Relaxed point defects in Ga2GeS (I-42d)

Each is one defect in a periodic cell, named by the atoms that it adds and removes. Nearby atoms may have rearranged, and its site needn't be the most stable one. Unless it was free, the lattice is the bulk crystal's, which may come from another functional.

As in place of one Ge atom (AsGa24Ge11S12, charge -1), loosely relaxed in HSE06:
48
Lattice="2.7908 -8.3725 -5.6648 2.7908 8.3725 -5.6648 8.3725 -2.7908 5.6648" pbc="T T T"
Ge 5.585 -2.774 -8.525
Ga 4.166 -4.264 -7.239
Ga 7.019 -1.441 -7.078
Ga 4.256 1.379 -7.098
S 5.058 -6.183 -6.342
Ge 2.907 -2.933 -5.663
S 5.611 -0.04 -5.654
Ge 2.835 2.791 -5.715
Ge 8.199 -2.956 -5.551
S 11.152 -0.068 -5.596
As 2.851 -8.225 -5.486
Ga 12.605 -4.224 -4.347
Ga 4.218 -1.524 -4.262
Ga 7.043 1.397 -4.262
Ga 4.155 4.217 -4.279
Ga 9.655 -1.493 -4.235
Ga 4.959 -5.873 -4.043
Ga 6.868 -4.31 -3.932
Ge 2.816 -0.099 -2.952
Ge 2.836 -5.607 -2.867
S 11.207 -2.803 -2.862
S 5.584 2.795 -2.892
S 5.594 -8.263 -2.789
Ge 8.369 -0.018 -2.818
Ge 8.301 5.588 -2.806
Ge 8.536 -5.509 -2.682
S 5.598 -2.674 -2.637
Ga 4.216 1.28 -1.581
Ga 9.801 1.366 -1.466
Ga 9.752 -9.883 -1.377
Ga 7.063 -6.952 -1.384
Ga 4.102 -4.136 -1.362
Ga 1.34 -1.231 -1.387
Ga 6.899 4.21 -1.372
Ga 9.954 -4.194 -1.305
Ga 6.995 -1.296 -1.29
Ge 5.58 -5.558 -0.043
S 8.409 -2.781 0.043
S 2.757 -2.677 0.042
Ge 5.536 0.077 0.041
S 8.365 2.772 -0.042
Ga 9.797 -6.993 1.448
Ga 6.899 -4.16 1.424
Ga 9.826 -1.388 1.399
Ga 6.902 1.462 1.432
Ga 4.173 -1.285 1.5
S 8.277 -0.042 2.723
S 8.357 -5.529 2.826

As in place of one Ge atom (AsGa24Ge11S12, atomic moments summing to 0.6 μB), relaxed in HSE06:
48
Lattice="2.7908 -8.3725 -5.6648 2.7908 8.3725 -5.6648 8.3725 -2.7908 5.6648" pbc="T T T"
Ge 5.608 -2.817 -8.496
Ge 5.543 2.784 -8.491
Ga 4.184 -4.156 -7.073
Ga 6.978 -1.415 -7.08
Ga 4.182 1.4 -7.064
S 5.574 -5.596 -5.678
Ge 8.357 -2.799 -5.674
S 5.584 -0.006 -5.663
Ge 8.366 2.783 -5.669
Ga 4.151 -1.395 -4.25
Ga 9.731 -1.393 -4.264
Ga 4.165 4.173 -4.263
Ga 4.169 -6.927 -4.228
Ga 6.999 -4.184 -4.236
Ga 12.581 -4.219 -4.206
Ga 7.012 1.394 -4.238
S 5.555 -8.37 -2.866
S 11.167 -2.791 -2.866
Ge 8.368 -5.594 -2.842
S 5.567 -2.788 -2.841
Ge 2.792 0.014 -2.839
Ge 8.375 -0.012 -2.835
S 5.579 2.789 -2.845
Ge 8.369 5.558 -2.835
Ga 9.74 -9.765 -1.437
Ga 6.98 -6.947 -1.412
Ga 4.197 -4.22 -1.426
Ga 9.765 -4.217 -1.429
Ga 1.445 -1.384 -1.423
Ga 6.985 -1.377 -1.413
Ga 4.203 1.368 -1.421
Ga 9.775 1.367 -1.425
Ga 6.968 4.211 -1.412
S 8.38 -8.376 0.004
Ge 11.157 -5.576 -0.012
S 2.798 -2.789 0.007
S 8.383 -2.791 -0.004
Ge 5.59 0 -0.012
Ge 11.155 -0.006 -0.01
S 8.399 2.81 -0.016
As 11.157 5.574 -0.005
Ga 9.8 -6.95 1.428
Ga 6.953 -4.171 1.398
Ga 4.236 -1.374 1.432
Ga 9.79 -1.388 1.42
Ga 6.955 1.411 1.405
S 8.361 -5.55 2.848
S 8.367 -0.003 2.837

Ru in place of one Ga atom (Ga23Ge12RuS12, charge -1), loosely relaxed in r2SCAN:
48
Lattice="2.7908 -8.3725 -5.6648 2.7908 8.3725 -5.6648 8.3725 -2.7908 5.6648" pbc="T T T"
Ge 5.559 -2.75 -8.557
S 8.279 -0.132 -8.349
Ga 4.079 -4.067 -7.229
Ga 4.265 1.412 -7.156
Ga 6.932 -1.55 -6.993
S 5.453 -5.464 -5.859
Ge 2.856 2.797 -5.732
Ge 8.342 -2.88 -5.582
S 11.126 -0.067 -5.584
S 5.579 -0.034 -5.636
Ge 3.026 -8.081 -5.45
Ga 6.874 -4.283 -4.274
Ga 12.661 -4.031 -4.272
Ga 4.095 -1.403 -4.294
Ga 4.153 4.233 -4.291
Ru 4.79 -6.962 -4.237
Ga 9.67 -1.431 -4.181
Ga 6.994 1.408 -4.238
Ge 3.015 -5.861 -3.029
S 5.528 -2.792 -2.873
Ge 2.751 0.002 -2.877
S 5.569 2.84 -2.85
Ge 8.263 -5.669 -2.824
S 11.102 -2.81 -2.8
Ge 8.33 0.02 -2.79
Ga 4.181 -4.305 -1.485
Ga 4.093 1.444 -1.485
Ga 6.931 -7.069 -1.35
Ga 9.639 -4.23 -1.424
Ga 6.865 -1.328 -1.413
Ga 9.797 1.381 -1.428
Ga 6.979 4.229 -1.387
Ga 9.862 -9.79 -1.339
Ga 1.396 -1.273 -1.322
Ge 5.594 -5.582 0.012
Ge 11.08 -5.584 -0.044
S 2.833 -2.792 -0.009
S 8.298 -2.755 -0.021
Ge 5.461 0.078 -0.014
S 8.426 2.829 -0.001
Ga 9.806 -1.381 1.343
Ga 9.888 -7.091 1.439
Ga 6.919 1.446 1.359
Ga 6.948 -4.195 1.451
Ga 4.195 -1.366 1.499
S 8.334 0.03 2.715
S 8.428 -5.572 2.875
Ge 5.635 -2.773 2.903

Ru in place of one Ga atom (Ga23Ge12RuS12, charge +1), loosely relaxed in r2SCAN:
48
Lattice="2.7908 -8.3725 -5.6648 2.7908 8.3725 -5.6648 8.3725 -2.7908 5.6648" pbc="T T T"
Ge 5.585 -2.824 -8.497
S 8.313 -0.027 -8.514
Ga 4.142 -4.16 -7.085
Ga 6.947 -1.477 -7.051
Ga 4.177 1.349 -7.095
S 5.592 -0.013 -5.672
Ge 2.833 2.806 -5.699
Ge 2.837 -8.284 -5.553
S 5.489 -5.611 -5.612
Ge 8.354 -2.843 -5.647
S 11.122 -0.014 -5.626
Ga 4.175 4.192 -4.263
Ru 4.318 -6.984 -4.2
Ga 6.96 -4.211 -4.21
Ga 12.572 -4.195 -4.206
Ga 4.148 -1.39 -4.247
Ga 9.697 -1.423 -4.222
Ga 7.007 1.4 -4.24
Ge 2.824 -5.663 -2.894
Ge 8.359 -5.595 -2.82
S 5.566 -2.778 -2.833
S 11.128 -2.818 -2.818
Ge 2.808 0.02 -2.833
Ge 8.365 0.006 -2.823
S 5.583 2.805 -2.844
Ge 8.388 5.578 -2.793
Ga 9.764 -9.747 -1.388
Ga 6.969 -6.96 -1.404
Ga 4.201 -4.226 -1.427
Ga 9.716 -4.223 -1.375
Ga 1.429 -1.313 -1.384
Ga 6.958 -1.344 -1.405
Ga 4.181 1.383 -1.414
Ga 9.784 1.365 -1.427
Ga 6.975 4.196 -1.405
Ge 5.584 -5.572 0.012
Ge 11.16 -5.569 0
S 2.804 -2.787 -0.007
S 8.36 -2.765 0.016
Ge 5.581 0.033 0.008
S 8.4 2.794 -0.003
Ga 9.785 -6.972 1.405
Ga 6.96 -4.174 1.419
Ga 4.225 -1.374 1.418
Ga 9.829 -1.388 1.4
Ga 6.954 1.419 1.42
S 8.366 0.005 2.83
S 8.397 -5.556 2.873

Ru in place of one Ga atom (Ga23Ge12RuS12, charge +3), loosely relaxed in r2SCAN:
48
Lattice="2.7908 -8.3725 -5.6648 2.7908 8.3725 -5.6648 8.3725 -2.7908 5.6648" pbc="T T T"
Ge 5.634 0.076 -11.19
Ge 5.618 -2.847 -8.509
S 8.314 -0.021 -8.501
Ga 4.143 -4.163 -7.113
Ga 6.931 -1.464 -7.072
Ga 4.159 1.307 -7.13
S 5.571 -0.024 -5.683
Ge 2.845 2.827 -5.726
S 5.458 -5.639 -5.56
Ge 8.341 -2.887 -5.647
S 11.095 0.009 -5.621
Ga 7.003 1.396 -4.281
Ga 4.217 4.182 -4.304
Ru 4.27 -6.979 -4.173
Ga 6.915 -4.197 -4.206
Ga 12.524 -4.212 -4.216
Ga 4.139 -1.404 -4.247
Ga 9.67 -1.434 -4.247
Ge 2.809 -5.604 -2.926
S 5.587 2.794 -2.864
Ge 8.368 -5.601 -2.837
S 11.1 -2.856 -2.804
S 5.559 -2.77 -2.825
Ge 2.787 0.026 -2.841
Ge 8.347 0.004 -2.843
Ge 8.373 5.576 -2.791
Ga 9.776 1.361 -1.471
Ga 9.72 -9.722 -1.391
Ga 6.942 -6.951 -1.428
Ga 4.202 -4.197 -1.439
Ga 9.664 -4.217 -1.372
Ga 1.435 -1.318 -1.388
Ga 6.965 -1.338 -1.414
Ga 4.195 1.358 -1.447
Ga 6.968 4.171 -1.424
Ge 5.577 -5.556 0.005
Ge 11.151 -5.599 0.016
S 2.818 -2.768 -0.01
S 8.354 -2.759 0.016
Ge 5.59 0.041 0.013
S 8.406 2.774 -0.016
Ga 9.688 -6.923 1.401
Ga 6.949 -4.154 1.417
Ga 4.23 -1.358 1.416
Ga 9.841 -1.389 1.365
Ga 6.98 1.402 1.422
S 8.389 -0.003 2.818
S 8.371 -5.531 2.878

Ru in place of one Ga atom (Ga23Ge12RuS12, charge -3, atomic moments summing to 1.4 μB), loosely relaxed in r2SCAN:
48
Lattice="2.7908 -8.3725 -5.6648 2.7908 8.3725 -5.6648 8.3725 -2.7908 5.6648" pbc="T T T"
Ge 5.543 -2.686 -8.575
S 8.362 -0.079 -8.369
Ga 4.125 -4.064 -7.216
Ga 4.257 1.48 -7.163
Ga 6.978 -1.489 -7.04
S 5.553 -5.443 -5.913
Ge 2.831 2.81 -5.706
Ge 8.315 -2.873 -5.585
S 11.145 -0.071 -5.612
S 5.565 -0.025 -5.634
Ge 3.074 -7.992 -5.414
Ga 12.672 -3.98 -4.356
Ga 4.1 -1.416 -4.267
Ga 7 1.406 -4.255
Ga 4.142 4.263 -4.275
Ru 4.851 -6.88 -4.246
Ga 6.871 -4.309 -4.242
Ga 9.686 -1.426 -4.226
Ge 3.022 -5.863 -3.063
S 5.562 2.821 -2.874
Ge 8.301 -5.647 -2.819
S 5.534 -2.817 -2.844
S 11.105 -2.788 -2.803
Ge 2.721 -0.053 -2.834
Ge 8.323 -0.011 -2.818
S 11.142 2.753 -2.849
Ge 8.417 5.576 -2.765
Ga 4.085 -4.316 -1.479
Ga 6.941 -7.058 -1.373
Ga 9.691 -4.231 -1.412
Ga 6.883 -1.349 -1.408
Ga 4.074 1.386 -1.449
Ga 9.754 1.359 -1.431
Ga 6.947 4.226 -1.403
Ga 9.865 -9.856 -1.328
Ga 1.293 -1.292 -1.276
Ge 5.57 -5.584 -0.031
Ge 11.1 -5.619 -0.015
S 2.826 -2.752 0.042
S 8.312 -2.774 -0.007
Ge 5.483 0.038 0.005
S 8.378 2.808 -0.024
Ga 6.906 -4.225 1.437
Ga 9.828 -1.39 1.38
Ga 6.92 1.422 1.368
Ga 9.859 -7.1 1.488
Ga 4.213 -1.374 1.524
S 8.339 0.026 2.741

Ru in place of one Ga atom (Ga23Ge12RuS12, charge -2, atomic moments summing to 0.7 μB), loosely relaxed in r2SCAN:
48
Lattice="2.7908 -8.3725 -5.6648 2.7908 8.3725 -5.6648 8.3725 -2.7908 5.6648" pbc="T T T"
Ge 5.566 -2.709 -8.577
S 8.322 -0.067 -8.31
Ga 4.105 -4.066 -7.258
Ga 4.297 1.436 -7.184
Ga 6.965 -1.528 -7.005
S 5.498 -5.438 -5.895
Ge 2.872 2.804 -5.746
Ge 8.318 -2.892 -5.557
S 11.159 -0.087 -5.58
S 5.578 -0.036 -5.633
Ge 3.082 -8.039 -5.421
Ga 12.679 -4.004 -4.332
Ga 4.098 -1.418 -4.279
Ga 4.152 4.245 -4.289
Ru 4.855 -6.908 -4.216
Ga 6.854 -4.338 -4.24
Ga 9.679 -1.436 -4.195
Ga 7.005 1.407 -4.241
Ge 3.064 -5.829 -3.039
S 5.531 -2.808 -2.85
Ge 2.731 -0.031 -2.864
S 5.564 2.828 -2.86
Ge 8.301 -5.664 -2.811
S 11.118 -2.798 -2.804
Ge 8.321 -0.004 -2.795
Ge 8.412 5.603 -2.754
Ga 4.15 -4.3 -1.453
Ga 4.082 1.427 -1.494
Ga 9.669 -4.219 -1.417
Ga 6.853 -1.334 -1.404
Ga 9.781 1.363 -1.439
Ga 6.958 4.236 -1.381
Ga 9.89 -9.845 -1.329
Ga 6.962 -7.061 -1.332
Ga 1.33 -1.286 -1.307
Ge 11.105 -5.6 -0.051
Ge 5.599 -5.58 0.006
S 2.825 -2.766 0.01
S 8.3 -2.757 -0.009
Ge 5.455 0.081 -0.002
S 8.408 2.814 -0.025
Ga 9.837 -1.386 1.334
Ga 9.899 -7.103 1.431
Ga 6.932 1.438 1.358
Ga 6.927 -4.202 1.461
Ga 4.182 -1.349 1.524
S 8.356 0.021 2.694
S 8.407 -5.616 2.827

Ru in place of one Ga atom (Ga23Ge12RuS12, atomic moments summing to 0.9 μB), loosely relaxed in r2SCAN:
48
Lattice="2.7908 -8.3725 -5.6648 2.7908 8.3725 -5.6648 8.3725 -2.7908 5.6648" pbc="T T T"
Ge 5.567 -2.784 -8.536
S 8.316 -0.095 -8.427
Ga 4.099 -4.101 -7.173
Ga 4.217 1.388 -7.121
Ga 6.933 -1.52 -7.023
S 5.492 -5.515 -5.761
S 5.584 -0.026 -5.658
Ge 2.839 2.802 -5.712
Ge 8.355 -2.85 -5.616
S 11.13 -0.043 -5.615
Ge 2.913 -8.19 -5.516
Ga 4.121 -1.398 -4.271
Ga 4.161 4.215 -4.282
Ru 4.548 -6.976 -4.231
Ga 6.928 -4.243 -4.245
Ga 12.609 -4.108 -4.243
Ga 9.69 -1.417 -4.205
Ga 7.002 1.406 -4.245
Ge 2.902 -5.762 -2.963
S 5.553 -2.786 -2.857
Ge 2.777 0.013 -2.862
S 5.577 2.828 -2.854
Ge 8.31 -5.636 -2.826
S 11.115 -2.81 -2.811
Ge 8.349 0.017 -2.812
Ge 8.412 5.58 -2.786
Ga 4.195 -4.273 -1.468
Ga 4.144 1.413 -1.466
Ga 9.809 -9.772 -1.377
Ga 6.954 -7.009 -1.37
Ga 9.673 -4.225 -1.408
Ga 1.414 -1.291 -1.358
Ga 6.911 -1.327 -1.414
Ga 9.793 1.373 -1.429
Ga 6.976 4.219 -1.4
Ge 5.59 -5.574 0.012
Ge 11.116 -5.568 -0.028
S 2.814 -2.8 -0.024
S 8.327 -2.757 -0.013
Ge 5.515 0.056 -0.01
S 8.417 2.819 -0.006
Ga 9.842 -7.029 1.415
Ga 6.963 -4.189 1.431
Ga 4.216 -1.39 1.442
Ga 9.811 -1.385 1.366
Ga 6.931 1.437 1.375
S 8.346 0.018 2.764
S 8.418 -5.567 2.872

Ru in place of one Ga atom (Ga23Ge12RuS12, charge +2, atomic moments summing to 0.7 μB), loosely relaxed in r2SCAN:
48
Lattice="2.7908 -8.3725 -5.6648 2.7908 8.3725 -5.6648 8.3725 -2.7908 5.6648" pbc="T T T"
Ge 5.605 -2.83 -8.503
S 8.318 -0.027 -8.506
Ga 4.143 -4.156 -7.098
Ga 6.943 -1.473 -7.055
Ga 4.171 1.337 -7.104
Ge 2.79 -2.787 -5.653
S 5.588 -0.015 -5.673
Ge 2.839 2.816 -5.701
S 5.482 -5.618 -5.592
Ge 8.353 -2.857 -5.642
S 11.116 -0.007 -5.614
Ge 8.376 2.798 -5.649
Ge 2.846 -8.286 -5.543
Ga 4.202 4.19 -4.278
Ru 4.309 -6.986 -4.196
Ga 6.948 -4.204 -4.201
Ga 12.554 -4.199 -4.209
Ga 4.151 -1.394 -4.243
Ga 9.69 -1.428 -4.225
Ga 7.006 1.395 -4.248
Ge 2.829 -5.647 -2.911
Ge 8.366 -5.595 -2.821
S 5.566 -2.774 -2.823
S 11.125 -2.832 -2.808
Ge 2.802 0.024 -2.836
Ge 8.362 0.003 -2.822
S 5.588 2.803 -2.845
S 11.18 2.823 -2.778
Ge 8.386 5.572 -2.796
Ga 9.741 -9.733 -1.394
Ga 6.967 -6.96 -1.409
Ga 4.211 -4.221 -1.433
Ga 9.702 -4.219 -1.37
Ga 1.439 -1.319 -1.387
Ga 6.963 -1.342 -1.402
Ga 4.187 1.375 -1.426
Ga 9.778 1.363 -1.434
Ga 6.975 4.19 -1.409
S 2.819 -2.78 -0.009
S 8.359 -2.764 0.02
Ge 5.587 0.039 0.011
S 8.403 2.79 -0.002
Ga 9.749 -6.95 1.409
Ga 6.963 -4.172 1.421
Ga 4.232 -1.366 1.417
Ga 9.832 -1.39 1.389
Ga 6.962 1.416 1.424
S 8.376 0.002 2.829

Ru in place of one Ga atom (Ga23Ge12RuS12, charge +2, atomic moments summing to 0.7 μB), relaxed in HSE06:
48
Lattice="2.7908 -8.3725 -5.6648 2.7908 8.3725 -5.6648 8.3725 -2.7908 5.6648" pbc="T T T"
Ge 5.617 -2.834 -8.49
S 8.303 -0.001 -8.515
Ga 4.157 -4.177 -7.091
Ga 6.945 -1.443 -7.056
Ga 4.171 1.323 -7.11
Ge 2.794 -2.801 -5.656
S 5.577 -0.015 -5.665
Ge 2.843 2.825 -5.706
S 5.472 -5.644 -5.577
Ge 8.345 -2.863 -5.645
S 11.116 0.005 -5.63
Ge 2.857 -8.287 -5.538
Ga 4.21 4.186 -4.275
Ru 4.281 -6.982 -4.185
Ga 6.93 -4.212 -4.211
Ga 12.553 -4.201 -4.199
Ga 4.149 -1.409 -4.232
Ga 9.689 -1.419 -4.238
Ga 7.001 1.4 -4.248
Ge 2.827 -5.628 -2.915
Ge 8.371 -5.598 -2.835
S 5.567 -2.781 -2.82
S 11.117 -2.833 -2.811
Ge 2.8 0.022 -2.83
Ge 8.36 0.006 -2.829
S 5.582 2.799 -2.842
Ge 8.388 5.583 -2.784
Ga 9.751 -9.721 -1.38
Ga 6.956 -6.95 -1.421
Ga 4.214 -4.216 -1.43
Ga 9.7 -4.227 -1.376
Ga 6.971 -1.352 -1.404
Ga 1.441 -1.325 -1.378
Ga 4.189 1.371 -1.416
Ga 9.78 1.371 -1.442
Ga 6.973 4.186 -1.41
Ge 5.586 -5.568 0.014
S 2.822 -2.78 -0.007
S 8.369 -2.774 0.015
Ge 5.595 0.031 0.011
S 8.412 2.792 -0.003
Ga 9.732 -6.945 1.4
Ga 6.962 -4.165 1.426
Ga 4.225 -1.356 1.426
Ga 9.837 -1.398 1.381
Ga 6.976 1.407 1.422
S 8.39 -0.002 2.828
S 8.395 -5.542 2.882

Ru in place of one Ga atom (Ga23Ge12RuS12, charge +1), relaxed in HSE06:
48
Lattice="2.7908 -8.3725 -5.6648 2.7908 8.3725 -5.6648 8.3725 -2.7908 5.6648" pbc="T T T"
Ge 5.588 -2.827 -8.49
S 8.298 -0.001 -8.529
Ga 4.151 -4.175 -7.074
Ga 6.952 -1.46 -7.056
Ga 4.179 1.344 -7.092
Ge 2.792 -2.78 -5.668
S 5.587 -0.017 -5.669
Ge 2.832 2.806 -5.697
Ge 2.83 -8.282 -5.553
S 5.481 -5.635 -5.601
Ge 8.35 -2.835 -5.647
S 11.126 0 -5.635
Ga 4.18 4.188 -4.258
Ru 4.292 -6.985 -4.203
Ga 6.954 -4.218 -4.219
Ga 12.572 -4.198 -4.198
Ga 4.151 -1.4 -4.24
Ga 9.706 -1.416 -4.231
Ga 7.001 1.399 -4.241
Ge 2.819 -5.663 -2.894
Ge 8.362 -5.595 -2.829
S 5.566 -2.786 -2.829
S 11.133 -2.809 -2.822
Ge 2.805 0.018 -2.833
Ge 8.366 0.004 -2.826
S 5.58 2.799 -2.837
Ge 8.386 5.584 -2.788
Ga 9.766 -9.73 -1.386
Ga 6.964 -6.95 -1.41
Ga 4.2 -4.227 -1.428
Ga 9.726 -4.225 -1.386
Ga 6.966 -1.355 -1.406
Ga 1.428 -1.312 -1.377
Ga 4.18 1.375 -1.408
Ga 9.785 1.37 -1.431
Ga 6.972 4.196 -1.401
Ge 5.583 -5.568 0.015
S 2.806 -2.785 -0.007
S 8.367 -2.776 0.011
Ge 5.586 0.025 0.008
S 8.406 2.795 -0.004
Ga 9.785 -6.969 1.399
Ga 6.964 -4.171 1.428
Ga 4.216 -1.367 1.424
Ga 9.822 -1.394 1.396
Ga 6.961 1.416 1.418
S 8.37 0.006 2.831
S 8.404 -5.551 2.874

Ru in place of one Ga atom (Ga23Ge12RuS12, atomic moments summing to 0.9 μB), relaxed in HSE06:
48
Lattice="2.7908 -8.3725 -5.6648 2.7908 8.3725 -5.6648 8.3725 -2.7908 5.6648" pbc="T T T"
Ge 5.568 -2.778 -8.537
S 8.292 -0.09 -8.421
Ga 4.112 -4.109 -7.171
Ga 4.219 1.392 -7.121
Ga 6.931 -1.513 -7.014
S 5.486 -5.519 -5.758
S 5.577 -0.021 -5.657
Ge 2.832 2.8 -5.71
Ge 8.353 -2.853 -5.613
S 11.135 -0.03 -5.626
Ge 2.911 -8.186 -5.515
Ga 4.127 -1.402 -4.268
Ga 4.164 4.211 -4.278
Ru 4.545 -6.978 -4.233
Ga 6.925 -4.247 -4.243
Ga 12.61 -4.107 -4.248
Ga 9.703 -1.417 -4.217
Ga 7 1.404 -4.248
Ge 2.902 -5.763 -2.968
S 5.552 -2.787 -2.853
Ge 2.78 0.008 -2.854
S 5.579 2.823 -2.853
Ge 8.315 -5.637 -2.829
S 11.122 -2.803 -2.814
Ge 8.354 0.011 -2.817
Ga 4.186 -4.271 -1.475
Ga 4.143 1.419 -1.457
Ga 9.81 -9.766 -1.375
Ga 6.946 -7.012 -1.383
Ga 9.684 -4.223 -1.414
Ga 1.409 -1.291 -1.35
Ga 6.92 -1.339 -1.411
Ga 9.791 1.381 -1.434
Ga 6.978 4.217 -1.402
Ge 5.587 -5.571 0.002
Ge 11.122 -5.571 -0.029
S 2.814 -2.8 -0.024
S 8.336 -2.766 -0.008
Ge 5.517 0.05 -0.011
S 8.414 2.816 -0.005
Ga 9.842 -7.029 1.415
Ga 6.96 -4.188 1.435
Ga 4.196 -1.378 1.445
Ga 9.809 -1.389 1.373
Ga 6.939 1.425 1.38
S 8.348 0.014 2.773
S 8.421 -5.56 2.869
Ge 5.615 -2.78 2.872

Ru in place of one Ga atom (Ga23Ge12RuS12, charge -1), relaxed in HSE06:
48
Lattice="2.7908 -8.3725 -5.6648 2.7908 8.3725 -5.6648 8.3725 -2.7908 5.6648" pbc="T T T"
Ge 5.55 -2.743 -8.56
S 8.27 -0.137 -8.348
Ga 4.082 -4.078 -7.229
Ga 4.271 1.424 -7.167
Ga 6.927 -1.541 -6.993
S 5.45 -5.456 -5.849
Ge 2.855 2.797 -5.732
Ge 8.344 -2.875 -5.584
S 11.133 -0.056 -5.595
S 5.571 -0.031 -5.638
Ge 3.041 -8.064 -5.434
Ga 6.878 -4.278 -4.27
Ga 12.665 -4.016 -4.285
Ga 4.098 -1.407 -4.288
Ga 4.153 4.231 -4.283
Ru 4.825 -6.965 -4.237
Ga 9.685 -1.428 -4.19
Ga 6.993 1.405 -4.244
Ge 3.029 -5.875 -3.056
S 5.529 -2.789 -2.863
Ge 2.752 -0.003 -2.866
S 5.57 2.833 -2.852
Ge 8.259 -5.679 -2.826
S 11.106 -2.807 -2.803
Ge 8.333 0.014 -2.793
Ga 4.164 -4.311 -1.501
Ga 4.085 1.456 -1.478
Ga 6.919 -7.075 -1.354
Ga 9.637 -4.227 -1.428
Ga 6.864 -1.327 -1.404
Ga 9.792 1.389 -1.427
Ga 6.98 4.225 -1.392
Ga 9.867 -9.798 -1.33
Ga 1.388 -1.267 -1.307
Ge 5.587 -5.576 0.002
Ge 11.08 -5.585 -0.046
S 2.826 -2.803 -0.014
S 8.299 -2.756 -0.015
Ge 5.447 0.078 -0.007
S 8.422 2.834 0.004
Ga 9.81 -1.384 1.346
Ga 9.894 -7.098 1.443
Ga 6.922 1.435 1.36
Ga 6.95 -4.203 1.455
Ga 4.178 -1.375 1.5
S 8.334 0.021 2.717
S 8.431 -5.567 2.879
Ge 5.637 -2.769 2.898

Ru in place of one Ga atom (Ga23Ge12RuS12, charge -2, atomic moments summing to 0.7 μB), relaxed in HSE06:
48
Lattice="2.7908 -8.3725 -5.6648 2.7908 8.3725 -5.6648 8.3725 -2.7908 5.6648" pbc="T T T"
Ge 5.556 -2.71 -8.575
S 8.301 -0.081 -8.307
Ga 4.11 -4.076 -7.239
Ga 4.3 1.455 -7.188
Ga 6.955 -1.523 -7.001
S 5.496 -5.433 -5.862
Ge 2.864 2.803 -5.741
Ge 8.332 -2.881 -5.565
S 11.16 -0.066 -5.595
S 5.573 -0.029 -5.634
Ge 3.086 -8.041 -5.421
Ga 12.685 -4.001 -4.347
Ga 4.108 -1.417 -4.273
Ga 4.154 4.25 -4.291
Ru 4.878 -6.934 -4.219
Ga 6.877 -4.312 -4.241
Ga 9.701 -1.43 -4.206
Ga 7.002 1.404 -4.244
Ge 3.078 -5.849 -3.067
Ge 2.739 -0.029 -2.85
S 5.561 2.826 -2.862
Ge 8.296 -5.671 -2.817
S 5.535 -2.801 -2.844
S 11.13 -2.793 -2.81
Ge 8.328 -0.008 -2.798
Ga 4.131 -4.307 -1.475
Ga 4.078 1.445 -1.475
Ga 9.677 -4.218 -1.431
Ga 6.857 -1.335 -1.395
Ga 9.782 1.374 -1.442
Ga 6.966 4.228 -1.389
Ga 9.877 -9.863 -1.316
Ga 6.935 -7.059 -1.346
Ga 1.323 -1.28 -1.303
Ge 5.586 -5.57 -0.002
Ge 11.103 -5.596 -0.042
S 2.82 -2.77 -0.002
S 8.311 -2.762 -0.01
Ge 5.445 0.076 0.009
S 8.406 2.813 -0.02
Ga 9.833 -1.389 1.346
Ga 9.899 -7.111 1.442
Ga 6.939 1.423 1.365
Ga 6.934 -4.208 1.458
Ga 4.156 -1.357 1.523
S 8.353 0.009 2.714
S 8.411 -5.606 2.827
Ge 5.617 -2.766 2.893

Ru in place of one Ga atom (Ga23Ge12RuS12, charge +3), relaxed in HSE06:
48
Lattice="2.7908 -8.3725 -5.6648 2.7908 8.3725 -5.6648 8.3725 -2.7908 5.6648" pbc="T T T"
Ge 5.638 -2.846 -8.498
S 8.296 0.001 -8.509
Ga 4.158 -4.187 -7.114
Ga 6.925 -1.426 -7.066
Ga 4.159 1.294 -7.139
Ge 2.788 -2.833 -5.65
S 5.556 -0.015 -5.668
Ge 2.856 2.84 -5.73
S 5.455 -5.662 -5.554
Ge 8.33 -2.897 -5.65
S 11.089 0.016 -5.634
Ge 2.866 -8.293 -5.524
Ga 9.661 -1.423 -4.254
Ga 6.996 1.401 -4.269
Ga 4.232 4.182 -4.298
Ru 4.253 -6.977 -4.167
Ga 6.887 -4.205 -4.214
Ga 12.526 -4.206 -4.207
Ga 4.134 -1.423 -4.234
Ge 2.815 -5.582 -2.946
Ge 8.376 -5.601 -2.856
S 5.581 2.795 -2.859
S 11.091 -2.859 -2.805
S 5.556 -2.775 -2.818
Ge 2.786 0.026 -2.838
Ge 8.343 0.007 -2.84
Ge 8.376 5.583 -2.785
Ga 9.773 1.368 -1.465
Ga 9.724 -9.711 -1.379
Ga 6.935 -6.946 -1.449
Ga 4.207 -4.199 -1.436
Ga 9.664 -4.227 -1.376
Ga 6.969 -1.351 -1.411
Ga 1.441 -1.326 -1.382
Ga 4.196 1.361 -1.438
Ga 6.967 4.17 -1.426
Ge 5.578 -5.563 0
S 2.827 -2.769 -0.011
S 8.366 -2.772 0.012
Ge 5.596 0.036 0.009
S 8.413 2.784 -0.011
Ga 9.659 -6.916 1.393
Ga 6.948 -4.154 1.415
Ga 9.849 -1.397 1.354
Ga 4.223 -1.343 1.423
Ga 6.99 1.395 1.415
S 8.4 -0.012 2.815
S 8.37 -5.524 2.883
